Relaxed surfaces of AgCd2InSe4 (I-42m)

Miller indices refer to the conventional cell with roughly a = 6.2 Å, c = 12.2 Å. A slab's termination, or an adsorbate's site, needn't be the most stable one. Unless it was free, the lattice is the bulk crystal's, which may come from another functional.

A (102) slab (4 Ag, 8 Cd, 4 In and 16 Se atoms), relaxed in r2SCAN+rVV10 with the first 16 atoms held:
32
Lattice="6.1156 0 0 0 17.121 0 0 0 20.88" pbc="T T F"
Se 1.549 14.89 9.34
Se 1.509 2.082 9.373
In 0 4.192 9.37
Se 1.509 6.301 9.367
Cd 0 8.472 9.37
Se 1.549 10.614 9.401
Ag 0 12.752 9.37
Cd 0 17.032 9.37
Ag 3.058 2.007 11.51
Se 4.606 4.145 11.479
Cd 3.058 6.287 11.51
Se 4.567 8.458 11.513
In 3.058 10.568 11.51
Se 4.567 12.677 11.507
Cd 3.058 14.848 11.51
Se 4.606 16.99 11.54
Se 4.925 8.494 7.037
Se 4.756 12.743 7.028
Se 4.837 4.198 7.141
Se 4.7 16.979 7.123
Cd 3.538 2.128 7.784
Ag 3.628 6.442 7.849
Cd 3.59 10.493 7.779
In 3.585 14.789 7.79
Ag 0.571 8.317 13.031
Cd 0.532 4.266 13.101
Cd 0.48 12.631 13.096
In 0.527 17.091 13.09
Se 1.779 10.561 13.739
Se 1.867 6.265 13.843
Se 1.642 14.901 13.757
Se 1.698 2.016 13.852

A (102) slab with H added as an adsorbate (4 Ag, 8 Cd, 1 H, 4 In and 16 Se atoms), relaxed in r2SCAN+rVV10 with the first 16 atoms held:
33
Lattice="6.1156 0 0 0 17.121 0 0 0 20.88" pbc="T T F"
Se 4.925 8.494 5.787
Se 4.756 12.743 5.778
Se 4.837 4.198 5.891
Se 4.7 16.979 5.873
Cd 3.538 2.128 6.534
Cd 3.59 10.493 6.529
In 3.585 14.789 6.54
Ag 3.628 6.442 6.599
Se 1.509 2.082 8.123
In 0 4.192 8.12
Se 1.509 6.301 8.117
Cd 0 8.472 8.12
Ag 0 12.752 8.12
Se 1.549 14.89 8.09
Cd 0 17.032 8.12
Se 1.549 10.614 8.151
Se 4.525 4.002 10.231
Cd 3.051 6.228 10.244
Se 4.535 12.695 10.211
Se 4.521 8.431 10.291
In 2.986 10.554 10.341
Se 4.612 17.081 10.318
Cd 3.059 14.894 10.376
Ag 2.712 1.907 10.505
In 0.813 17.094 11.564
Ag 0.326 8.956 11.837
Cd 0.418 12.767 11.837
Cd 0.393 3.843 11.876
Se 1.274 6.331 12.285
Se 1.67 14.891 12.644
Se 1.856 10.758 12.651
Se 1.667 1.979 12.987
H 2.232 6.113 13.379

A (102) slab with H added as an adsorbate (4 Ag, 8 Cd, 1 H, 4 In and 16 Se atoms, net moment 0.2 μB), relaxed in r2SCAN+rVV10 with the first 16 atoms held:
33
Lattice="6.1156 0 0 0 17.121 0 0 0 20.88" pbc="T T F"
Se 4.925 8.494 5.787
Se 4.756 12.743 5.778
Se 4.837 4.198 5.891
Se 4.7 16.979 5.873
Cd 3.538 2.128 6.534
Cd 3.59 10.493 6.529
In 3.585 14.789 6.54
Ag 3.628 6.442 6.599
Se 1.509 2.082 8.123
In 0 4.192 8.12
Se 1.509 6.301 8.117
Cd 0 8.472 8.12
Ag 0 12.752 8.12
Se 1.549 14.89 8.09
Cd 0 17.032 8.12
Se 1.549 10.614 8.151
Se 4.586 4.083 10.222
Se 4.412 12.749 10.163
Se 4.6 17.038 10.23
Se 4.546 8.452 10.274
Ag 2.902 1.959 10.448
Cd 2.968 6.265 10.381
In 2.986 10.54 10.354
Cd 2.934 15.013 10.428
Ag 0.477 8.238 11.823
Cd 0.323 12.708 11.777
Cd 0.488 4.06 11.905
Se 1.571 10.544 12.477
Se 1.462 14.901 12.546
In 5.976 17.031 12.502
Se 1.577 1.848 12.655
Se 1.732 6.193 12.65
H 4.801 16.892 13.753

A (102) slab with H added as an adsorbate (4 Ag, 8 Cd, 1 H, 4 In and 16 Se atoms), relaxed in r2SCAN+rVV10 with the first 16 atoms held:
33
Lattice="6.1156 0 0 0 17.121 0 0 0 20.88" pbc="T T F"
Se 4.925 8.494 5.787
Se 4.756 12.743 5.778
Se 4.837 4.198 5.891
Se 4.7 16.979 5.873
Cd 3.538 2.128 6.534
Cd 3.59 10.493 6.529
In 3.585 14.789 6.54
Ag 3.628 6.442 6.599
Se 1.509 2.082 8.123
In 0 4.192 8.12
Se 1.509 6.301 8.117
Cd 0 8.472 8.12
Ag 0 12.752 8.12
Se 1.549 14.89 8.09
Cd 0 17.032 8.12
Se 1.549 10.614 8.151
Se 4.444 12.752 10.149
Se 4.526 3.994 10.203
Se 4.354 8.434 10.199
Se 4.576 17.101 10.289
Cd 2.824 6.055 10.411
In 2.857 10.686 10.402
Cd 2.989 14.975 10.395
Ag 2.672 1.934 10.551
H 5.268 8.511 11.392
In 0.727 0.021 11.599
Cd 0.252 12.894 11.827
Cd 0.297 4.038 11.962
Ag 1.062 8.372 12.387
Se 1.594 10.791 12.619
Se 1.73 6.031 12.75
Se 1.609 14.912 12.657
Se 1.556 2.018 12.955

A (102) slab (4 Ag, 8 Cd, 4 In and 16 Se atoms), relaxed in r2SCAN+rVV10 with the first 16 atoms held:
32
Lattice="6.1156 0 0 0 17.121 0 0 0 20.88" pbc="T T F"
Se 4.925 8.494 5.787
Se 4.756 12.743 5.778
Se 4.837 4.198 5.891
Se 4.7 16.979 5.873
Cd 3.538 2.128 6.534
Cd 3.59 10.493 6.529
In 3.585 14.789 6.54
Ag 3.628 6.442 6.599
Se 1.509 2.082 8.123
In 0 4.192 8.12
Se 1.509 6.301 8.117
Cd 0 8.472 8.12
Ag 0 12.752 8.12
Se 1.549 14.89 8.09
Cd 0 17.032 8.12
Se 1.549 10.614 8.151
Se 4.437 12.691 10.149
Se 4.566 4.09 10.22
Se 4.506 17.108 10.232
Se 4.617 8.46 10.326
In 2.978 10.457 10.348
Cd 2.979 6.333 10.358
Cd 3.023 14.881 10.366
Ag 2.72 2.123 10.499
Cd 0.345 12.651 11.724
In 0.38 0.004 11.829
Cd 0.432 4.259 11.885
Ag 0.592 8.326 11.904
Se 1.687 10.647 12.543
Se 1.483 14.922 12.502
Se 1.816 6.218 12.678
Se 1.505 1.997 12.808

A (102) slab (4 Ag, 8 Cd, 4 In and 16 Se atoms), relaxed in HSE06+D4 with the first 16 atoms held:
32
Lattice="6.1156 0 0 0 17.121 0 0 0 20.88" pbc="T T F"
Se 4.925 8.494 5.787
Se 4.756 12.743 5.778
Se 4.837 4.198 5.891
Se 4.7 16.979 5.873
Cd 3.538 2.128 6.534
Cd 3.59 10.493 6.529
In 3.585 14.789 6.54
Ag 3.628 6.442 6.599
Se 1.509 2.082 8.123
In 0 4.192 8.12
Se 1.509 6.301 8.117
Cd 0 8.472 8.12
Ag 0 12.752 8.12
Se 1.549 14.89 8.09
Cd 0 17.032 8.12
Se 1.549 10.614 8.151
Se 4.435 12.667 10.146
Se 4.583 4.119 10.212
Se 4.514 17.048 10.222
Se 4.586 8.459 10.296
In 2.967 10.456 10.335
Ag 2.837 2.099 10.443
Cd 2.965 6.326 10.352
Cd 3.012 14.844 10.355
Cd 0.307 12.627 11.752
In 0.364 17.078 11.828
Cd 0.423 4.233 11.901
Ag 0.506 8.318 11.941
Se 1.677 10.629 12.523
Se 1.481 14.889 12.489
Se 1.523 1.96 12.725
Se 1.792 6.212 12.657

A (102) slab with H added as an adsorbate (4 Ag, 8 Cd, 1 H, 4 In and 16 Se atoms), relaxed in HSE06+D4 with the first 16 atoms held:
33
Lattice="6.1156 0 0 0 17.121 0 0 0 20.88" pbc="T T F"
Se 4.925 8.494 5.787
Se 4.756 12.743 5.778
Se 4.837 4.198 5.891
Se 4.7 16.979 5.873
Cd 3.538 2.128 6.534
Cd 3.59 10.493 6.529
In 3.585 14.789 6.54
Ag 3.628 6.442 6.599
Se 1.509 2.082 8.123
In 0 4.192 8.12
Se 1.509 6.301 8.117
Cd 0 8.472 8.12
Ag 0 12.752 8.12
Se 1.549 14.89 8.09
Cd 0 17.032 8.12
Se 1.549 10.614 8.151
Se 4.524 4.036 10.208
Cd 3.065 6.257 10.223
Se 4.517 12.702 10.192
Se 4.518 8.461 10.277
In 2.981 10.57 10.321
Se 4.607 17.068 10.296
Cd 3.052 14.896 10.36
Ag 2.769 1.921 10.477
In 0.776 17.1 11.564
Cd 0.377 12.783 11.829
Cd 0.342 3.881 11.887
Ag 0.298 8.916 11.884
Se 1.32 6.321 12.282
Se 1.825 10.773 12.603
Se 1.65 14.898 12.608
Se 1.651 2.001 12.927
H 2.268 6.059 13.372

A (102) slab with H added as an adsorbate (4 Ag, 8 Cd, 1 H, 4 In and 16 Se atoms, net moment 1 μB), relaxed in HSE06+D4 with the first 16 atoms held:
33
Lattice="6.1156 0 0 0 17.121 0 0 0 20.88" pbc="T T F"
Se 4.925 8.494 5.787
Se 4.756 12.743 5.778
Se 4.837 4.198 5.891
Se 4.7 16.979 5.873
Cd 3.538 2.128 6.534
Cd 3.59 10.493 6.529
In 3.585 14.789 6.54
Ag 3.628 6.442 6.599
Se 1.509 2.082 8.123
In 0 4.192 8.12
Se 1.509 6.301 8.117
Cd 0 8.472 8.12
Ag 0 12.752 8.12
Se 1.549 14.89 8.09
Cd 0 17.032 8.12
Se 1.549 10.614 8.151
Se 4.555 4.059 10.215
Cd 3.079 6.259 10.216
Se 4.497 12.688 10.18
Se 4.51 8.467 10.264
In 2.969 10.569 10.327
Se 4.563 17.042 10.251
Cd 3.029 14.895 10.397
Ag 2.824 1.966 10.489
In 0.834 17.094 11.439
Cd 0.343 12.773 11.836
Cd 0.351 3.832 11.919
Ag 0.297 8.84 11.899
Se 1.311 6.305 12.248
Se 1.792 10.744 12.59
Se 1.607 14.865 12.625
Se 1.678 1.985 12.936
H 2.226 6.136 13.383
